Relaxed point defects in GeSi (F-43m)

Each is one defect in a periodic cell, named by the atoms that it adds and removes. Nearby atoms may have rearranged, and its site needn't be the most stable one. Unless it was free, the lattice is the bulk crystal's, which may come from another functional.

One interstitial Si atom (Ge64Si65, charge +2), relaxed in r2SCAN:
129
Lattice="-11.0902 0 11.0902 0 11.0902 11.0902 -11.0902 11.0902 0" pbc="T T T"
Ge -2.771 2.769 0.008
Ge -5.495 5.488 0.05
Ge -0.055 0.049 0.054
Ge -8.316 8.318 0.08
Ge -2.773 0.007 2.772
Ge -5.538 2.769 2.774
Ge -0.008 2.769 2.77
Ge -8.311 5.542 2.784
Ge -2.773 5.537 2.772
Ge -11.094 8.323 2.783
Ge -5.541 8.312 2.784
Ge -8.323 11.096 2.784
Si -4.162 4.162 4.161
Si -6.932 6.936 4.165
Si -9.703 9.705 4.164
Si -12.474 12.473 4.161
Ge -5.491 0.048 5.492
Ge -8.312 2.785 5.54
Ge -2.774 2.769 5.536
Ge -5.546 5.545 5.545
Ge -0.053 5.485 5.492
Ge -11.087 5.552 5.548
Ge -13.852 8.323 5.541
Ge -8.317 8.319 5.548
Ge -2.785 8.312 5.54
Ge -11.09 11.088 5.546
Ge -5.55 11.089 5.548
Ge -8.324 13.853 5.542
Si -6.933 4.168 6.932
Si -9.702 6.938 6.933
Si -4.166 6.936 6.931
Si -12.472 9.705 6.933
Si -6.934 9.706 6.933
Si -15.238 12.49 6.941
Si -9.703 12.473 6.932
Si -12.493 15.235 6.941
Ge -8.318 0.084 8.316
Ge -11.096 2.786 8.323
Ge -5.541 2.785 8.311
Ge -13.851 5.542 8.324
Ge -8.318 5.55 8.317
Ge -2.785 5.542 8.311
Ge -16.556 8.318 8.318
Ge -11.087 8.319 8.318
Ge -5.549 8.319 8.316
Ge -0.082 8.318 8.315
Ge -13.852 11.095 8.312
Ge -8.318 11.089 8.317
Ge -2.785 11.096 8.322
Ge -11.094 13.853 8.311
Ge -5.542 13.853 8.323
Ge -8.317 16.559 8.317
Si -9.703 4.168 9.701
Si -12.47 6.936 9.703
Si -6.934 6.937 9.701
Si -15.224 9.734 9.728
Si -9.702 9.706 9.701
Si -4.165 9.705 9.701
Si -17.996 12.509 9.728
Si -12.476 12.48 9.709
Si -6.932 12.473 9.703
Si -9.73 15.227 9.727
Si -15.251 15.254 9.71
Si -12.506 18 9.728
Ge -8.324 2.785 11.094
Ge -11.09 5.545 11.089
Ge -5.549 5.551 11.086
Ge -13.852 8.312 11.094
Ge -8.319 8.319 11.086
Ge -2.784 8.323 11.093
Ge -16.624 11.105 11.101
Ge -11.087 11.089 11.085
Ge -5.546 11.088 11.089
Ge -13.862 13.866 11.086
Ge -8.312 13.853 11.093
Ge -11.101 16.629 11.1
Si -12.474 4.162 12.473
Si -15.237 6.947 12.488
Si -9.703 6.936 12.469
Si -17.997 9.734 12.502
Si -12.477 9.716 12.474
Si -6.934 9.705 12.47
Si -20.783 12.489 12.487
Si -15.241 12.493 12.484
Si -9.712 12.48 12.474
Si -4.162 12.474 12.474
Si -12.486 15.248 12.484
Si -6.944 15.236 12.491
Si -18.016 15.254 12.474
Si -15.251 18.021 12.474
Si -9.729 18.001 12.505
Si -12.49 20.788 12.489
Ge -8.324 5.542 13.849
Ge -8.313 11.097 13.85
Ge -11.095 8.312 13.85
Ge -5.541 8.324 13.851
Ge -13.863 11.092 13.861
Ge -16.639 13.866 13.863
Ge -11.088 13.867 13.86
Ge -13.863 16.643 13.862
Si -12.489 6.947 15.236
Si -15.25 9.716 15.249
Si -9.731 9.735 15.221
Si -18.016 12.48 15.25
Si -12.487 12.493 15.238
Si -6.944 12.489 15.238
Si -20.783 15.235 15.232
Si -15.242 15.248 15.239
Si -9.712 15.255 15.25
Si -17.998 18.001 15.219
Si -12.476 18.021 15.25
Si -15.236 20.788 15.235
Ge -8.32 8.319 16.552
Ge -11.103 11.106 16.622
Ge -13.865 13.867 16.637
Ge -16.626 16.63 16.624
Si -12.503 9.735 17.994
Si -15.251 12.48 18.013
Si -9.731 12.509 17.995
Si -17.996 15.227 17.996
Si -12.476 15.255 18.014
Si -20.841 17.976 17.973
Si -15.221 18.001 17.997
Si -17.983 20.833 17.983
Si -19.417 19.413 19.404
Si -12.488 12.49 20.782
Si -15.234 15.235 20.782
Si -17.974 17.978 20.84
Si -20.832 20.835 20.833
